Relaxed structures from a DFT study of AlN (P63mc); wurtzite structure, in uniaxial strain normal to (0001)

They can include metastable forms, forms that only their symmetry keeps from distorting, and reference structures, such as a clean host or a free molecule. Many lattices were held, and may come from another functional.

The crystal (AlN), relaxed in r2SCAN with its uniaxial tensile strain held at 1.2% and no other strain:
{"group": "P6_3mc", "cell": {"a": 3.105, "c": 5.035}, "sites": [["Al", "2b", "1/3", "2/3", 0.9987], ["N", "2b", "1/3", "2/3", 0.3783]]}

The crystal (AlN), relaxed in r2SCAN with its uniaxial tensile strain held at 3% and no other strain:
{"group": "P6_3mc", "cell": {"a": 3.105, "c": 5.125}, "sites": [["Al", "2b", "1/3", "2/3", 0], ["N", "2b", "1/3", "2/3", 0.377]]}

The crystal (AlN), relaxed in r2SCAN with its uniaxial tensile strain held at 6% and no other strain:
{"group": "P6_3mc", "cell": {"a": 3.105, "c": 5.274}, "sites": [["Al", "2b", "1/3", "2/3", 0.0013], ["N", "2b", "1/3", "2/3", 0.3757]]}

The crystal (AlN), relaxed in r2SCAN with its uniaxial tensile strain held at 9% and no other strain:
{"group": "P6_3mc", "cell": {"a": 3.105, "c": 5.423}, "sites": [["Al", "2b", "1/3", "2/3", 0.0017], ["N", "2b", "1/3", "2/3", 0.3753]]}

The crystal (AlN), relaxed in r2SCAN with its uniaxial tensile strain held at 12% and no other strain:
{"group": "P6_3mc", "cell": {"a": 3.105, "c": 5.572}, "sites": [["Al", "2b", "1/3", "2/3", 0.0006], ["N", "2b", "1/3", "2/3", 0.3764]]}

The crystal (AlN), relaxed in r2SCAN with its uniaxial tensile strain held at 18% and no other strain:
{"group": "P6_3mc", "cell": {"a": 3.105, "c": 5.871}, "sites": [["Al", "2b", "1/3", "2/3", 0.9917], ["N", "2b", "1/3", "2/3", 0.3853]]}

The crystal (AlN), relaxed in r2SCAN with its uniaxial tensile strain held at 16.5% and no other strain:
{"group": "P6_3mc", "cell": {"a": 3.105, "c": 5.796}, "sites": [["Al", "2b", "1/3", "2/3", 0.9947], ["N", "2b", "1/3", "2/3", 0.3823]]}

The crystal (AlN), relaxed in r2SCAN with its uniaxial tensile strain held at 15% and no other strain:
{"group": "P6_3mc", "cell": {"a": 3.105, "c": 5.722}, "sites": [["Al", "2b", "1/3", "2/3", 0.997], ["N", "2b", "1/3", "2/3", 0.38]]}

The crystal (AlN), relaxed in PBEsol with its uniaxial tensile strain held at 1.2% and no other strain:
{"group": "P6_3mc", "cell": {"a": 3.114, "c": 5.044}, "sites": [["Al", "2b", "1/3", "2/3", 0.9986], ["N", "2b", "1/3", "2/3", 0.3784]]}

The crystal (AlN), relaxed in PBEsol with its uniaxial tensile strain held at 3% and no other strain:
{"group": "P6_3mc", "cell": {"a": 3.114, "c": 5.134}, "sites": [["Al", "2b", "1/3", "2/3", 0], ["N", "2b", "1/3", "2/3", 0.377]]}

The crystal (AlN), relaxed in PBEsol with its uniaxial tensile strain held at 6% and no other strain:
{"group": "P6_3mc", "cell": {"a": 3.114, "c": 5.284}, "sites": [["Al", "2b", "1/3", "2/3", 0.0015], ["N", "2b", "1/3", "2/3", 0.3755]]}

The crystal (AlN), relaxed in PBEsol with its uniaxial tensile strain held at 9% and no other strain:
{"group": "P6_3mc", "cell": {"a": 3.114, "c": 5.433}, "sites": [["Al", "2b", "1/3", "2/3", 0.0022], ["N", "2b", "1/3", "2/3", 0.3748]]}

The crystal (AlN), relaxed in PBEsol with its uniaxial tensile strain held at 12% and no other strain:
{"group": "P6_3mc", "cell": {"a": 3.114, "c": 5.583}, "sites": [["Al", "2b", "1/3", "2/3", 0.0013], ["N", "2b", "1/3", "2/3", 0.3757]]}

The crystal (AlN), relaxed in PBEsol with its uniaxial tensile strain held at 18% and no other strain:
{"group": "P6_3mc", "cell": {"a": 3.114, "c": 5.882}, "sites": [["Al", "2b", "1/3", "2/3", 0.9935], ["N", "2b", "1/3", "2/3", 0.3835]]}

The crystal (AlN), relaxed in PBEsol with its uniaxial tensile strain held at 15% and no other strain:
{"group": "P6_3mc", "cell": {"a": 3.114, "c": 5.732}, "sites": [["Al", "2b", "1/3", "2/3", 0.9982], ["N", "2b", "1/3", "2/3", 0.3788]]}

The crystal (AlN), relaxed in PBEsol with its uniaxial tensile strain held at 15.9% and no other strain:
{"group": "P6_3mc", "cell": {"a": 3.114, "c": 5.777}, "sites": [["Al", "2b", "1/3", "2/3", 0.9971], ["N", "2b", "1/3", "2/3", 0.3799]]}

The crystal (AlN), relaxed in RPBE with its uniaxial tensile strain held at 1.2% and no other strain:
{"group": "P6_3mc", "cell": {"a": 3.146, "c": 5.105}, "sites": [["Al", "2b", "1/3", "2/3", 0.9988], ["N", "2b", "1/3", "2/3", 0.3782]]}

The crystal (AlN), relaxed in RPBE with its uniaxial tensile strain held at 3% and no other strain:
{"group": "P6_3mc", "cell": {"a": 3.146, "c": 5.196}, "sites": [["Al", "2b", "1/3", "2/3", 0], ["N", "2b", "1/3", "2/3", 0.377]]}

The crystal (AlN), relaxed in RPBE with its uniaxial tensile strain held at 6% and no other strain:
{"group": "P6_3mc", "cell": {"a": 3.146, "c": 5.347}, "sites": [["Al", "2b", "1/3", "2/3", 0.0012], ["N", "2b", "1/3", "2/3", 0.3758]]}

The crystal (AlN), relaxed in RPBE with its uniaxial tensile strain held at 9% and no other strain:
{"group": "P6_3mc", "cell": {"a": 3.146, "c": 5.499}, "sites": [["Al", "2b", "1/3", "2/3", 0.0013], ["N", "2b", "1/3", "2/3", 0.3757]]}

The crystal (AlN), relaxed in RPBE with its uniaxial tensile strain held at 12% and no other strain:
{"group": "P6_3mc", "cell": {"a": 3.146, "c": 5.65}, "sites": [["Al", "2b", "1/3", "2/3", 0.9997], ["N", "2b", "1/3", "2/3", 0.3773]]}

The crystal (AlN), relaxed in RPBE with its uniaxial tensile strain held at 18% and no other strain:
{"group": "P6_3mc", "cell": {"a": 3.146, "c": 5.953}, "sites": [["Al", "2b", "1/3", "2/3", 0.9883], ["N", "2b", "1/3", "2/3", 0.3887]]}

The crystal (AlN), relaxed in RPBE with its uniaxial tensile strain held at 16.5% and no other strain:
{"group": "P6_3mc", "cell": {"a": 3.146, "c": 5.877}, "sites": [["Al", "2b", "1/3", "2/3", 0.9927], ["N", "2b", "1/3", "2/3", 0.3843]]}

The crystal (AlN), relaxed in RPBE with its uniaxial tensile strain held at 15% and no other strain:
{"group": "P6_3mc", "cell": {"a": 3.146, "c": 5.801}, "sites": [["Al", "2b", "1/3", "2/3", 0.9955], ["N", "2b", "1/3", "2/3", 0.3815]]}
